Relaxed crystal structures

Cs3InF6 (Fm-3m), relaxed in r2SCAN+rVV10:
{"group": "Fm-3m", "cell": {"a": 9.647}, "sites": [["Cs", "4a", 0, 0, 0], ["Cs", "8c", 0.25, 0.25, 0.25], ["In", "4b", 0.5, 0.5, 0.5], ["F", "24e", 0.2854, 0, 0]]}

Rb3YF6 (Fm-3m), relaxed in r2SCAN+rVV10:
{"group": "Fm-3m", "cell": {"a": 9.5}, "sites": [["Rb", "4a", 0, 0, 0], ["Rb", "8c", 0.25, 0.25, 0.25], ["Y", "4b", 0.5, 0.5, 0.5], ["F", "24e", 0.2736, 0, 0]]}

Rb3CoF6 (Fm-3m), relaxed in r2SCAN+rVV10:
{"group": "Fm-3m", "cell": {"a": 8.811}, "sites": [["Rb", "4a", 0, 0, 0], ["Rb", "8c", 0.25, 0.25, 0.25], ["Co", "4b", 0.5, 0.5, 0.5], ["F", "24e", 0.2916, 0, 0]]}

Cs3TbF6 (Fm-3m), relaxed in r2SCAN+rVV10:
{"group": "Fm-3m", "cell": {"a": 9.876}, "sites": [["Cs", "4a", 0, 0, 0], ["Cs", "8c", 0.25, 0.25, 0.25], ["Tb", "4b", 0.5, 0.5, 0.5], ["F", "24e", 0.2801, 0, 0]]}

Cs3AlF6 (Fm-3m), relaxed in r2SCAN+rVV10:
{"group": "Fm-3m", "cell": {"a": 9.189}, "sites": [["Cs", "4a", 0, 0, 0], ["Cs", "8c", 0.25, 0.25, 0.25], ["Al", "4b", 0.5, 0.5, 0.5], ["F", "24e", 0.3026, 0, 0]]}
